Relaxed structures: amorphous SiO2/HfO2 with an oxide layer of 75% Ca and 25% Ge

Each slab has the added oxide between SiO2 below and HfO2 above. Learned potentials melted, quenched and relaxed it. DFT then relaxed only its middle, for up to 12 steps.

A slab (Ca6Ge2Hf24O106Si24), relaxed in r2SCAN:
162
Lattice="10.5 0 0 0 10.5 0 0 0 30" pbc="T T F"
O 4.485 0.013 5.371
O 4.401 7.62 5.434
O 4.502 2.638 5.918
O 2.312 8.982 6.011
Si 3.951 9.093 5.97
O 3.802 5.15 6.113
Si 5.057 1.201 6.368
O 6.688 1.162 6.533
O 2.048 3.235 6.745
Si 4.222 6.594 6.715
Si 3.596 3.694 6.762
O 0.42 6.954 7.148
Si 1.615 8.083 7.221
O 8.996 0.065 7.42
O 10.227 4.294 7.371
O 4.698 9.013 7.434
O 5.656 6.439 7.457
O 8.428 6.353 7.646
O 2.917 7.122 7.629
Si 7.608 0.792 7.849
Si 0.862 3.185 7.846
O 4.47 0.941 7.885
Si 9.959 5.845 7.887
O 0.477 1.61 8.029
O 0.916 9.347 8.021
Si 10.395 0.1 8.283
O 4.059 3.789 8.309
Si 6.963 6.134 8.349
O 6.933 4.547 8.64
Si 5.059 10.08 8.582
O 8.03 2.126 8.721
O 6.671 10.283 8.748
O 1.39 3.783 9.272
Si 7.282 3.27 9.533
O 10.224 5.794 9.487
O 6.832 7.197 9.563
O 4.207 9.691 9.848
O 9.879 10.292 9.822
Si 4.47 3.442 9.87
O 5.875 2.623 9.96
Si 0.867 4.953 10.277
O 3.458 2.46 10.665
O 8.238 3.787 10.718
O 4.812 4.841 10.71
O 1.999 5.982 10.787
O 0.586 8.19 10.81
Si 6.991 7.704 11.081
Si 9.87 9.226 11.054
O 8.446 8.408 11.277
Si 4.282 9.303 11.406
O 0.205 4.285 11.623
Si 1.725 7.371 11.639
O 5.777 8.661 11.604
O 3.101 8.241 11.701
O 9.631 1.903 11.872
Si 9.312 3.461 11.86
O 1.652 1.159 12.006
O 6.859 6.316 11.961
Si 3.225 1.617 12.064
Si 5.565 5.267 12.097
O 4.095 0.209 12.19
O 10.155 9.988 12.458
Si 0.196 1 12.726
O 6.142 3.919 12.777
O 4.51 6.066 13.023
O 1.131 6.962 13.071
O 3.513 2.528 13.332
O 8.747 3.95 13.299
Si 7.238 3.747 13.977
Ca 1.735 3.719 14.139
O 0.261 1.495 14.247
Ca 8.65 6.703 14.372
Ge 4.063 6.64 14.601
O 3.162 8.127 14.723
O 7.08 2.425 14.827
O 7.124 5.105 14.858
Hf 1.272 7.229 15.108
O 2.84 5.499 15.174
Ca 4.671 2.05 15.409
O 10.449 5.746 15.415
O 7.844 8.482 15.42
O 0.094 8.753 15.438
O 2.439 2.45 15.755
Ca 1.796 0.073 15.87
Ca 9.234 2.055 16.01
O 5.173 6.684 15.951
O 4.181 0.128 16.531
Ca 5.634 8.886 16.649
Ge 9.046 8.949 16.603
Hf 6.562 5.323 16.815
O 4.703 4.203 16.924
O 9.432 0.092 17.052
O 1.613 6.865 17.106
O 8.325 6.148 17.165
Si 1.979 2.692 17.285
Hf 3.271 5.547 17.441
O 0.759 1.683 17.483
O 9.507 3.795 17.459
O 1.661 4.285 17.47
Hf 10.351 5.602 17.584
O 6.914 3.535 17.674
O 9.825 7.893 17.875
O 7.493 9.019 17.995
O 1.967 9.817 18.048
O 3.272 2.229 18.159
O 3.684 7.291 18.283
O 6.256 6.383 18.594
Hf 3.751 0.224 18.672
O 5.723 1.193 18.814
Hf 5.087 3.212 18.828
Hf 0.02 0.307 18.948
O 5.098 9.18 18.92
Hf 8.138 7.342 19.013
Hf 1.801 7.91 19.025
Hf 8.328 3.594 19.135
O 3.839 4.921 19.389
O 0.744 6.304 19.446
O 8.933 5.393 19.643
O 9.402 2.062 19.674
Hf 6.812 10.219 19.748
Hf 4.938 7.28 19.93
O 0.557 9.074 19.981
O 8.791 10.155 20.014
O 6.55 3.423 20.201
O 1.082 3.834 20.205
O 1.25 0.99 20.349
O 4.046 2.563 20.5
O 6.744 8.285 20.466
O 3.635 10.415 20.638
O 3.093 7.685 20.797
O 9.091 7.55 20.861
Hf 2.747 4.103 21.172
Hf 0.175 2.417 21.338
Hf 10.335 5.885 21.472
O 5.776 6.368 21.626
Hf 10.123 9.33 21.748
O 6.322 0.313 21.83
Hf 5.47 2.506 21.894
O 1.778 5.683 21.974
Hf 2.681 0.592 22.209
O 9.871 4.017 22.256
Hf 7.543 7.636 22.291
O 9.829 0.849 22.352
O 1.929 2.521 22.382
O 7.351 2.724 22.547
O 4.563 4.144 22.484
O 1.395 9.648 22.513
O 0.309 7.558 22.761
Hf 2.4 7.716 22.765
O 8.485 9.315 22.908
O 4.397 1.335 23.033
O 8.607 6.058 22.997
Hf 5.437 9.9 23.447
Hf 8.119 0.973 23.468
Hf 5.204 5.858 23.507
O 3.517 9.449 23.465
O 6.002 7.928 23.617
Hf 8.243 4.1 23.682
O 3.45 6.589 24.009
O 6.589 4.859 24.481
O 6.677 0.281 24.637
O 8.841 2.445 24.586

A slab (Ca6Ge2Hf24O106Si24), relaxed in r2SCAN:
162
Lattice="10.5 0 0 0 10.5 0 0 0 29" pbc="T T F"
O 0.985 2.749 5.413
O 1.237 5.369 5.54
O 4.037 5.784 5.611
O 2.121 0.061 5.787
O 10.129 0.573 5.788
O 2.299 7.861 5.765
O 9.185 4.072 5.996
Si 1.067 1.28 6.122
Si 0.334 4.105 6.11
O 6.572 4.59 6.099
Si 2.515 6.272 6.088
O 8.583 8.67 6.092
O 7.373 2.01 6.175
O 6.233 7.219 6.159
Si 5.492 5.781 6.425
Si 7.741 3.559 6.627
O 6.373 9.893 6.632
Si 1.964 9.177 6.662
Si 9.562 9.841 6.7
Si 7.108 8.425 6.791
Si 7.122 0.737 7.19
O 0.416 9.106 7.212
O 8.574 0.166 7.717
O 1.441 1.63 7.691
O 0.587 4.054 7.711
O 2.531 6.176 7.705
O 5.068 5.57 7.985
O 2.905 9.26 7.988
O 7.752 3.458 8.282
O 3.155 3.699 8.256
O 6.284 1.317 8.447
Si 1.657 3.068 8.428
O 7.347 8.009 8.351
Si 3.575 5.255 8.54
Si 6.953 2.54 9.333
O 9.729 8.501 9.453
Si 3.204 9.136 9.606
Si 8.127 8.396 9.708
O 1.254 2.764 9.943
O 4.31 7.93 9.99
O 3.393 5.512 10.106
O 3.564 0.041 10.208
O 1.81 8.451 10.213
O 8.012 1.857 10.339
O 5.873 3.338 10.275
O 7.648 9.756 10.422
Si 0.327 8.842 10.599
O 7.996 7.261 10.87
Si 4.25 6.609 10.955
O 0.214 10.389 11.041
Ca 3.998 1.936 11.136
Si 7.643 0.604 11.285
O 5.65 5.798 11.278
Si 0.992 3.159 11.488
O 10.145 4.048 11.588
Si 5.998 4.256 11.717
O 6.142 0.782 11.858
O 10.316 8.043 11.968
O 2.389 3.601 12.063
O 7.556 4.113 12.216
Si 8.844 7.387 12.237
O 3.563 6.942 12.394
Si 10.344 0.503 12.497
O 8.698 0.643 12.516
O 0.624 1.898 12.472
Si 9.061 4.406 12.733
O 5.11 8.973 12.708
O 5.042 3.595 12.802
O 9.17 6.001 12.925
Si 5.356 0.038 13.111
O 3.954 0.822 13.265
O 8.028 8.156 13.436
Si 4.303 7.838 13.552
O 0.163 10.272 13.85
Ca 2.6 2.472 13.966
O 9.489 3.891 14.23
O 5.466 6.839 14.214
O 6.198 0.05 14.466
Ca 0.936 8.284 14.481
O 3.297 8.421 14.648
Ge 7.11 7.236 14.67
Ca 5.602 3.816 15.073
Ca 8.472 10.312 15.079
O 7.598 5.626 15.237
Ge 9.304 5.076 15.59
O 10.458 6.353 15.625
Ca 4.372 0.042 15.773
O 3.711 2.388 15.802
O 7.157 2.544 15.824
O 7.206 8.361 15.963
O 10.007 8.957 16.153
O 9.324 4.179 17.121
O 5.242 3.753 17.502
Hf 0.113 7.758 17.523
O 1.968 9.028 17.5
O 5.25 1.164 17.622
O 1.684 1.266 17.636
O 8.858 1.361 17.636
O 1.724 3.766 17.559
O 1.881 6.521 17.631
O 5.202 6.48 17.637
O 5.07 9.03 17.562
Hf 6.9 2.447 17.69
Hf 3.457 2.59 17.794
O 8.703 6.848 17.765
Hf 6.819 7.72 17.858
Hf 0.09 2.596 17.99
Hf 3.484 7.782 18.075
O 7.226 4.046 19.003
O 7.189 9.307 18.988
O 10.352 9.278 18.976
Hf 5.314 5.063 19.105
Hf 1.769 5.153 19.123
Hf 8.84 5.309 19.121
Hf 1.746 10.35 19.076
Hf 8.801 0.06 19.195
Hf 5.228 10.389 19.163
O 3.534 4.022 19.322
O 10.455 3.967 19.423
O 3.517 1.24 19.519
O 3.486 9.214 19.525
O 6.995 1.247 19.596
O 0.045 1.278 19.629
O 0.077 6.511 19.557
O 3.529 6.498 19.641
O 6.969 6.506 19.607
O 1.768 0.102 21.259
O 5.277 0.105 21.256
O 8.778 0.105 21.252
O 1.766 5.354 21.26
O 5.276 5.359 21.256
O 8.773 5.358 21.263
O 5.274 2.63 21.449
O 5.28 7.882 21.447
O 1.771 2.626 21.459
O 8.772 2.632 21.45
O 1.781 7.879 21.455
O 8.783 7.88 21.455
Hf 0.02 1.512 21.742
Hf 3.524 1.514 21.744
Hf 7.025 1.514 21.738
Hf 0.03 6.762 21.749
Hf 3.53 6.765 21.742
Hf 7.03 6.765 21.743
Hf 1.772 4.097 22.844
Hf 5.275 4.099 22.838
Hf 8.772 4.098 22.844
Hf 1.781 9.347 22.844
Hf 5.283 9.347 22.839
Hf 8.783 9.35 22.84
O 0.024 0.136 23.213
O 3.526 0.139 23.212
O 7.034 0.139 23.207
O 0.024 5.387 23.221
O 3.522 5.389 23.21
O 7.021 5.391 23.216
O 0.018 2.945 23.27
O 3.526 2.949 23.269
O 7.022 2.948 23.266
O 0.035 8.195 23.276
O 3.536 8.197 23.27
O 7.029 8.198 23.268

A slab (Ca6Ge2Hf24O106Si24), relaxed in r2SCAN:
162
Lattice="10.5 0 0 0 10.5 0 0 0 29" pbc="T T F"
O 3.092 10.142 5.335
O 5.09 1.649 5.352
O 2.459 2.173 5.368
O 7.808 2.2 5.617
O 2.63 7.328 5.642
Si 3.602 1.123 5.838
O 10.441 2.784 5.932
O 6.095 4.151 5.879
O 2.141 4.635 6.025
O 9.418 0.23 6.096
Si 6.279 2.517 6.069
O 0.182 6.115 6.088
Si 3.26 8.761 6.185
Si 1.507 3.139 6.264
Si 9.194 1.832 6.394
Si 1.749 6.162 6.418
O 4.846 8.746 6.409
O 8.343 5.433 6.524
O 9.32 8.074 6.652
O 6.265 6.781 6.824
Si 6.777 5.261 6.869
O 7.219 9.412 6.947
Si 9.443 6.507 7.024
Si 8.832 9.543 7.048
Si 6.088 8.315 7.315
O 3.617 1.126 7.468
O 6.202 2.205 7.668
O 2.619 8.9 7.663
O 1.699 2.822 7.859
O 8.988 1.961 8.018
O 1.749 6.509 8.025
O 6.53 4.688 8.369
Si 3.077 2.262 8.495
O 9.324 9.931 8.547
O 4.138 3.494 8.596
Si 5.746 3.326 8.746
O 9.465 6.393 8.655
Si 2.61 7.685 8.737
O 5.972 8.357 8.947
O 3.969 6.852 9.051
Si 9.304 0.877 9.278
Ca 2.138 4.598 9.751
O 0.268 1.01 9.996
O 2.606 2.211 10.008
Si 5.088 7.56 10.019
O 1.898 8.034 10.107
O 10.474 4.408 10.187
Si 9.699 5.807 10.187
O 6.05 3.063 10.272
O 8.121 0.929 10.393
O 5.882 6.399 10.717
Si 1.604 1.282 10.951
O 8.3 5.527 10.959
O 4.374 8.599 10.985
O 2.694 0.079 11.106
O 10.434 6.904 11.141
O 5.541 0.333 11.302
O 2.318 5.741 11.529
Si 1.516 7.13 11.461
Si 7.109 0.701 11.704
Si 4.139 10.062 11.676
Si 6.99 5.946 11.792
Si 5.813 3.222 11.914
O 1.137 2.135 12.197
Ca 9.569 3.243 12.229
O 4.315 3.044 12.303
O 7.02 2.192 12.382
O 6.461 4.607 12.481
O 1.824 7.998 12.784
O 7.766 10.289 12.822
O 7.227 7.093 12.897
Ca 2.496 3.882 13.221
O 3.875 9.81 13.246
O 4.644 7.092 13.415
O 0.066 4.321 13.741
Ge 3.303 8.206 13.727
Si 6.138 7.414 14.079
O 6.035 8.895 14.725
Hf 7.47 0.152 14.85
O 5.827 1.125 15.332
O 8.554 1.777 15.29
Si 0.464 4.588 15.28
O 2.112 4.778 15.259
O 6.397 6.569 15.426
O 2.906 8.06 15.387
O 3.147 1.993 15.71
O 0.047 6.041 15.923
Ca 1.043 1.222 16.064
O 8.516 9.568 16.064
O 0.027 3.333 16.231
Ge 4.47 1.07 16.383
Ca 8.405 6.706 16.639
Hf 5.051 7.848 16.582
O 4.008 6.11 16.67
Hf 2.022 6.523 16.675
O 4.206 9.857 16.8
Hf 8.756 2.58 17.129
Ca 3.616 3.876 17.063
O 7.836 4.427 17.516
O 9.954 0.98 17.707
O 6.702 8.289 17.702
O 7.393 1.135 17.927
O 4.798 1.936 17.938
O 1.846 4.958 17.917
O 2.02 0.681 18
O 1.624 8.064 17.966
O 9.366 7.993 18.118
Hf 8.548 9.82 18.122
O 4.298 7.808 18.531
Hf 3.065 9.538 18.586
O 9.649 3.279 19.09
Hf 6.031 1.193 19.43
Hf 0.64 1.018 19.46
Hf 8.033 4.662 19.476
O 9.673 5.899 19.533
Hf 0.778 4.586 19.561
Hf 0.244 7.889 19.558
Hf 5.926 8.197 19.602
O 4.696 10.084 19.615
O 9.877 9.879 19.674
O 7.169 9.861 19.899
O 1.658 2.781 20.02
O 6.995 2.913 20.04
O 6.96 6.399 19.966
O 1.62 6.408 20.123
O 1.791 9.793 20.098
O 0.521 1.117 21.688
O 5.771 1.112 21.7
O 0.517 4.612 21.688
O 5.766 4.606 21.701
O 0.519 8.114 21.69
O 5.768 8.103 21.701
O 3.05 1.111 21.884
O 8.299 1.109 21.893
O 3.046 4.616 21.886
O 8.293 4.607 21.901
O 3.048 8.114 21.886
O 8.297 8.109 21.896
Hf 1.933 2.863 22.167
Hf 7.182 2.857 22.188
Hf 1.932 6.364 22.169
Hf 7.182 6.358 22.188
Hf 1.933 9.864 22.169
Hf 7.185 9.859 22.183
Hf 4.517 1.11 23.28
Hf 9.774 1.11 23.279
Hf 4.515 4.611 23.282
Hf 9.774 4.608 23.28
Hf 4.515 8.11 23.282
Hf 9.772 8.11 23.279
O 0.569 2.863 23.645
O 0.568 6.361 23.646
O 0.567 9.865 23.644
O 3.37 2.862 23.696
O 5.812 2.857 23.66
O 8.627 2.857 23.713
O 3.37 6.364 23.701
O 5.813 6.355 23.66
O 8.628 6.361 23.71
O 3.369 9.862 23.704
O 5.811 9.859 23.651
O 8.626 9.861 23.71

A slab (Ca6Ge2Hf24O106Si24), relaxed in r2SCAN:
162
Lattice="10.5 0 0 0 10.5 0 0 0 29" pbc="T T F"
O 4.387 8.602 5.344
O 2.157 7.042 5.484
O 7.006 9.18 5.51
O 1.742 9.541 5.563
O 4.971 0.527 5.755
O 9.665 8.575 5.772
Si 2.89 8.423 5.92
Si 5.517 9.542 6.061
O 5.868 2.868 6.199
O 2.182 4.626 6.224
O 10.315 5.756 6.164
O 10.125 0.453 6.292
O 7.888 6.806 6.268
Si 8.16 8.385 6.343
O 8.047 4.34 6.369
Si 0.329 9.527 6.382
O 3.144 2.26 6.507
Si 1.388 6 6.462
Si 4.702 1.822 6.666
O 0.4 2.81 6.683
Si 8.85 5.644 6.833
Si 1.938 3.24 6.987
Si 7.188 3.207 7.091
O 8.286 2.009 7.246
Si 9.874 1.693 7.264
O 3.113 8.473 7.537
O 5.635 9.435 7.674
O 8.072 8.752 7.938
O 0.643 9.047 7.92
O 1.496 6.551 7.993
O 4.987 1.571 8.258
O 8.966 5.626 8.456
Si 1.843 8.073 8.461
O 1.97 3.516 8.572
O 6.578 3.609 8.56
O 10.328 1.296 8.749
Si 6.776 9.222 8.801
Si 5.474 2.684 9.3
O 7.076 0.156 9.432
O 4.423 3.874 9.393
Ca 5.766 5.882 9.75
O 9.483 3.503 9.792
Si 2.865 4.126 9.81
O 6.281 8.084 9.798
Si 9.12 5.067 9.972
O 1.929 8.306 10.038
Si 9.893 1.998 10.182
O 2.928 5.612 10.301
O 6.044 2.154 10.693
O 10.349 5.809 10.717
Si 7.08 0.897 10.862
O 7.802 5.281 10.875
O 8.646 1.338 10.996
O 2.796 3.132 11.12
O 0.531 1.968 11.318
Si 1.537 8.462 11.611
O 5.501 6.078 11.894
Ca 5.651 8.488 11.903
O 0.148 9.011 12.116
O 6.704 10.458 12.058
Si 1.606 2.808 12.184
Si 0.377 5.787 12.248
O 2.788 9.375 12.177
O 1.58 6.932 12.346
O 1.093 4.34 12.564
Ca 3.526 5.258 12.564
Hf 7.24 5.862 12.843
Ca 8.664 9.678 12.836
O 7.504 7.727 12.919
O 9.747 6.032 13.363
O 2.112 2.068 13.482
O 4.362 8.315 13.746
Si 3.334 9.62 13.708
O 4.169 0.482 13.914
O 4.295 3.593 14.028
O 7.557 4.322 14.288
Ge 3.598 2.051 14.591
O 5.617 5.933 14.558
Ca 0.343 8.029 14.583
O 2.858 6.165 14.71
O 2.235 9.369 14.837
O 9.119 9.6 14.933
Ge 4.38 7.078 15.01
Hf 5.934 4.079 15.393
Ca 9.586 4.817 15.43
O 1.285 4.03 15.782
O 0.3 0.969 15.861
O 5.087 2.286 15.922
Si 2.048 5.437 16.018
O 2.74 1.651 16.141
O 0.789 6.46 16.244
Si 9.771 10.259 16.227
O 4.894 7.894 16.368
O 0.368 9.098 16.699
O 9.315 3.18 16.807
Hf 2.206 10.153 16.831
O 3.245 5.345 17.082
Hf 0.76 2.455 17.213
O 6.426 4.283 17.321
O 8.912 0.194 17.541
O 4.023 0.055 17.748
O 9.118 7.511 17.748
Hf 4.264 2.006 17.766
O 2.541 8.313 17.777
O 6.586 8.873 17.959
Hf 0.613 7.538 18.223
O 1.25 0.612 18.251
O 2.481 3.093 18.316
Hf 4.463 8.114 18.302
O 6.18 1.599 18.368
Hf 8.188 2.485 18.354
Si 7.825 7.955 18.566
O 10.157 2.254 18.96
Hf 2.954 4.926 19.125
O 1.236 5.865 19.068
O 4.482 6.301 19.162
O 7.153 6.649 19.154
Hf 6.231 4.961 19.312
Hf 10.005 0.189 19.417
Hf 6.514 10.385 19.399
O 4.614 3.657 19.659
O 7.838 3.821 19.727
O 0.571 8.897 19.664
O 8.15 1.04 19.831
O 8.207 9.029 19.773
O 4.837 9.207 19.877
O 2.822 4.992 21.469
O 6.324 4.989 21.468
O 9.821 4.992 21.468
O 2.829 10.238 21.464
O 6.323 10.241 21.467
O 9.829 10.243 21.463
O 2.825 2.464 21.655
O 6.32 2.464 21.659
O 9.822 2.466 21.661
O 2.822 7.713 21.665
O 6.327 7.711 21.656
O 9.819 7.715 21.662
Hf 1.073 3.582 21.948
Hf 4.571 3.583 21.95
Hf 8.071 3.581 21.95
Hf 1.072 8.829 21.947
Hf 4.575 8.829 21.948
Hf 8.072 8.831 21.947
Hf 2.825 0.994 23.046
Hf 9.824 0.994 23.048
Hf 6.321 0.996 23.05
Hf 2.819 6.243 23.055
Hf 6.323 6.245 23.052
Hf 9.818 6.244 23.053
O 1.07 4.948 23.424
O 4.569 4.951 23.425
O 8.07 4.951 23.423
O 1.077 10.198 23.419
O 4.576 10.201 23.421
O 8.076 10.204 23.415
O 1.077 2.14 23.471
O 4.57 2.144 23.478
O 8.07 2.144 23.477
O 1.066 7.39 23.477
O 4.575 7.393 23.476
O 8.068 7.396 23.483

A slab (Ca6Ge2Hf24O106Si24), relaxed in r2SCAN:
162
Lattice="10.5 0 0 0 10.5 0 0 0 29" pbc="T T F"
O 1.002 2.716 5.427
O 2.278 7.878 5.449
O 2.104 0.169 5.49
O 9.487 4.816 5.545
O 1.642 5.239 5.556
O 3.65 2.209 5.692
O 10.461 9.365 5.752
Si 2.14 1.703 6.042
Si 0.465 4.179 5.969
Si 1.547 9.244 6.031
O 4.192 6.049 6.134
O 9.032 7.354 6.135
O 7.857 9.764 6.098
O 6.905 5.936 6.192
Si 2.596 6.413 6.154
O 5.622 3.816 6.291
Si 8.516 5.862 6.405
O 6.033 1.217 6.464
Si 4.952 2.414 6.64
Si 9.152 8.893 6.563
Si 5.515 5.344 6.807
Si 6.982 0.121 7.166
O 0.287 3.91 7.56
O 1.738 9.137 7.634
O 2.01 1.713 7.678
O 2.138 6.531 7.709
O 8.753 5.523 7.97
O 6.092 9.52 7.996
O 8.085 0.843 8.15
O 4.447 2.524 8.191
O 9.304 9.105 8.199
O 5.449 5.414 8.443
Si 2.284 7.912 8.531
O 3.814 0.083 8.558
Si 3.244 1.565 8.72
Si 9.769 4.477 8.66
O 3.886 8.082 8.78
Si 4.805 9.402 8.967
Si 8.896 10.342 9.212
O 9.03 3.371 9.546
O 0.246 5.341 9.671
O 10.121 0.488 9.914
Si 5.466 4.895 10.025
O 1.609 7.921 9.973
O 2.661 2.084 10.117
O 7.831 9.778 10.409
O 5.171 9.671 10.52
O 4.317 3.889 10.585
O 6.937 4.423 10.68
O 5.175 6.313 10.729
Si 8.403 3.701 11.002
Si 0.509 5.169 11.247
Ca 0.898 1.083 11.424
Si 6.576 9.625 11.395
Si 3.089 3.165 11.496
O 1.55 3.932 11.528
Si 1.868 7.989 11.563
O 9.424 4.866 11.763
O 8.471 2.465 11.973
O 1.175 6.504 11.983
Si 5.018 7.198 12.027
O 3.505 7.861 11.996
O 6.386 8.112 12.063
O 1.582 9.459 12.111
O 3.028 1.815 12.425
O 6.29 0.139 12.6
Ca 3.771 10.306 12.703
O 3.66 4.131 13.017
Ca 7.51 5.621 13.441
O 5.01 6.442 13.434
Ca 7.451 1.666 13.645
O 6.352 3.634 13.674
Si 4.811 3.632 14.07
Hf 3.064 6.083 14.264
O 1.762 7.581 14.343
O 4.426 2.209 14.856
O 9.477 5.261 14.863
O 1.689 4.733 15.143
O 3.609 9.89 15.1
O 4.558 4.75 15.26
O 7.193 6.819 15.349
O 0.064 2.702 15.457
Si 0.159 4.361 15.55
O 0.879 10.499 15.539
O 8.774 0.793 15.648
Ge 4.283 0.767 15.877
O 3.663 7.033 15.922
Hf 1.927 8.692 15.908
Si 10.388 1.154 16.049
O 5.949 0.621 16.494
Hf 5.535 6.283 16.53
Hf 8.865 6.564 16.473
Ca 3.188 3.633 16.637
O 0.086 7.952 16.745
Ge 7.636 0.112 16.868
O 10.35 4.889 17.093
O 7.772 8.916 17.088
O 3.269 1.355 17.176
O 7.42 5.329 17.269
O 0.074 1.24 17.667
O 4.918 4.837 17.844
O 5.462 7.79 17.909
O 2.286 8.445 18.004
O 7.851 1.136 18.269
O 2.242 4.485 18.415
O 9.016 6.962 18.534
Hf 0.238 8.233 18.789
Ca 5.53 1.203 19.029
Hf 0.387 4.575 19.033
Hf 2.378 1.156 19.138
Hf 7.397 8.239 19.102
O 9.077 3.537 19.202
Hf 7.41 4.622 19.157
Hf 3.971 8.291 19.206
O 9.115 9.525 19.31
Hf 9.564 1.088 19.405
O 3.708 10.272 19.45
O 3.678 2.571 19.525
Hf 3.949 4.586 19.553
O 6.163 3.248 19.735
O 0.746 6.468 19.72
O 6.204 9.675 19.747
O 0.886 10.211 19.701
O 0.848 2.622 19.761
O 6.644 6.412 19.799
O 3.772 6.506 19.916
O 2.409 1.188 21.364
O 7.656 1.184 21.352
O 2.412 4.686 21.371
O 7.659 4.691 21.355
O 2.409 8.181 21.364
O 7.657 8.183 21.359
O 5.129 1.177 21.553
O 10.385 1.187 21.554
O 5.135 4.68 21.561
O 10.386 4.683 21.558
O 5.133 8.177 21.559
O 10.384 8.184 21.552
Hf 6.245 2.928 21.836
Hf 1.003 6.434 21.849
Hf 6.252 6.43 21.847
Hf 1 9.934 21.844
Hf 6.247 9.929 21.842
Hf 1.002 2.935 21.853
Hf 3.665 1.176 22.949
Hf 8.912 1.183 22.938
Hf 8.912 4.683 22.941
Hf 3.665 8.175 22.95
Hf 8.915 8.184 22.941
Hf 3.668 4.677 22.954
O 2.373 2.928 23.328
O 7.62 2.936 23.304
O 2.373 6.435 23.326
O 7.622 6.435 23.32
O 2.373 9.933 23.316
O 7.621 9.939 23.31
O 4.817 2.923 23.372
O 10.06 2.932 23.374
O 4.816 6.425 23.377
O 10.062 6.435 23.368
O 4.816 9.926 23.374
O 10.062 9.934 23.367

A slab (Ca6Ge2Hf24O106Si24), relaxed in r2SCAN:
162
Lattice="10.5 0 0 0 10.5 0 0 0 29" pbc="T T F"
O 3.56 4.599 5.32
O 1.228 3.155 5.523
O 5.62 2.829 5.646
O 6.222 5.467 5.574
O 1.014 5.761 5.673
O 0.452 0.403 5.918
O 6.392 0.08 6.031
Si 5.069 4.354 5.967
Si 2.032 4.522 5.972
O 8.871 6.285 5.988
O 6.923 8.059 6.096
O 0.21 8.219 6.178
Si 7.275 6.494 6.329
Si 0.953 1.858 6.484
Si 10.4 6.647 6.474
Si 6.131 1.59 6.598
Si 7.186 9.444 6.91
Si 10.399 9.663 6.85
O 8.786 9.761 7.021
O 2.431 1.623 7.093
O 7.603 1.926 7.157
O 10.278 2.245 7.538
O 4.848 4.446 7.573
O 2.263 4.556 7.584
O 5.017 1.381 7.752
O 8.531 4.134 7.913
O 7.056 6.276 7.921
Si 8.781 2.547 8.045
O 0.083 6.417 8.084
Si 3.51 1.493 8.286
O 0.661 9.747 8.296
O 6.623 9.384 8.445
Si 3.548 4.322 8.543
Si 7.683 5.137 8.852
O 3.064 0.186 9.095
O 3.448 2.837 9.19
O 6.636 4.105 9.538
O 8.563 2.241 9.641
O 5.378 7.223 9.577
Si 1.561 10.152 9.559
Si 10.061 6.752 9.659
O 3.609 5.318 9.791
Si 6.062 8.679 9.779
O 8.684 5.854 9.881
O 9.829 8.26 10.036
O 0.751 0.903 10.231
Si 7.246 2.883 10.48
Si 4.612 6.241 10.63
O 0.62 6.076 10.749
O 1.858 9.06 10.706
O 4.926 9.477 10.699
O 6.315 1.667 10.776
O 7.274 8.536 10.827
O 1.032 3.522 10.906
Ca 9.24 10.091 11.229
Ca 4.293 1.241 11.423
Si 0.936 1.989 11.458
O 5.594 5.433 11.601
O 3.765 7.236 11.59
O 7.665 3.805 11.792
Si 0.769 4.861 11.784
Si 4.417 8.641 12.047
O 9.995 1.855 12.235
O 2.236 1.722 12.315
Si 7.244 8.13 12.43
Si 1.724 9.038 12.359
Si 6.923 5.117 12.499
O 7.712 6.572 12.607
O 9.943 4.626 12.718
O 3.275 9.534 12.756
O 0.419 9.769 12.834
O 2.041 5.075 12.89
O 5.714 8.37 12.948
O 8.289 9.124 13.05
O 1.589 7.598 13.151
O 4.825 2.22 13.25
Ge 9.586 3.042 13.499
O 6.612 4.626 13.966
Ca 9.871 7.886 14.035
Ca 2.845 2.992 14.137
Si 2.011 6.298 14.055
O 8.217 2.33 14.298
Hf 6.129 2.74 14.5
O 0.311 3.071 14.74
O 0.724 5.999 14.992
O 3.328 6.521 14.953
O 4.691 3.461 15.619
O 6.284 0.974 15.701
O 6.183 7.263 15.745
O 8.844 8.765 15.731
Ca 8.562 0.463 15.794
O 4.193 9.307 16.324
O 2.242 3.384 16.435
Hf 0.554 4.388 16.39
Hf 4.402 7.366 16.499
Ge 5.332 0.042 16.843
Hf 7.715 7.758 16.897
O 8.756 6.098 17.257
Hf 4.103 3.181 17.47
O 9.65 0.504 17.742
O 4.329 1.215 17.711
O 10.17 3.19 17.723
O 6.621 9.641 17.68
O 0.831 5.708 17.884
Ca 1.308 1.466 18.07
O 3.025 7.154 18.125
O 5.505 4.314 18.23
O 5.911 7.214 18.313
O 9.076 8.293 18.642
O 2.791 3.637 18.93
Hf 9.58 6.337 19.041
O 1.308 9.814 19.078
Hf 2.22 5.439 19.416
Hf 9.672 10.101 19.394
O 8.142 4.638 19.542
Hf 6.095 5.601 19.547
Hf 9.649 3.289 19.648
Hf 2.612 8.508 19.598
Hf 6.389 8.9 19.701
O 4.444 9.322 19.729
O 0.184 1.524 20.057
O 0.397 4.652 20.087
O 0.961 7.096 20.081
O 7.729 10.364 20.082
O 4.164 6.169 20.193
O 7.535 7.016 20.177
O 2.449 8.166 21.748
O 5.942 8.169 21.748
O 2.433 2.917 21.755
O 5.936 2.92 21.752
O 9.427 2.923 21.756
O 9.435 8.171 21.755
O 2.438 0.391 21.944
O 5.942 0.394 21.943
O 9.44 0.393 21.947
O 2.441 5.639 21.948
O 5.941 5.641 21.95
O 9.441 5.644 21.958
Hf 0.689 1.507 22.237
Hf 4.189 1.508 22.233
Hf 7.689 1.512 22.235
Hf 0.694 6.754 22.238
Hf 4.193 6.757 22.234
Hf 7.69 6.76 22.24
Hf 2.439 4.17 23.34
Hf 5.938 4.171 23.34
Hf 9.437 4.171 23.345
Hf 2.443 9.419 23.333
Hf 5.942 9.422 23.332
Hf 9.441 9.423 23.338
O 0.683 2.875 23.711
O 4.188 2.877 23.707
O 7.682 2.878 23.713
O 0.698 8.125 23.705
O 4.197 8.127 23.706
O 7.687 8.13 23.712
O 0.691 0.066 23.764
O 4.19 0.07 23.758
O 7.693 0.072 23.761
O 0.693 5.317 23.77
O 4.187 5.32 23.766
O 7.688 5.322 23.77
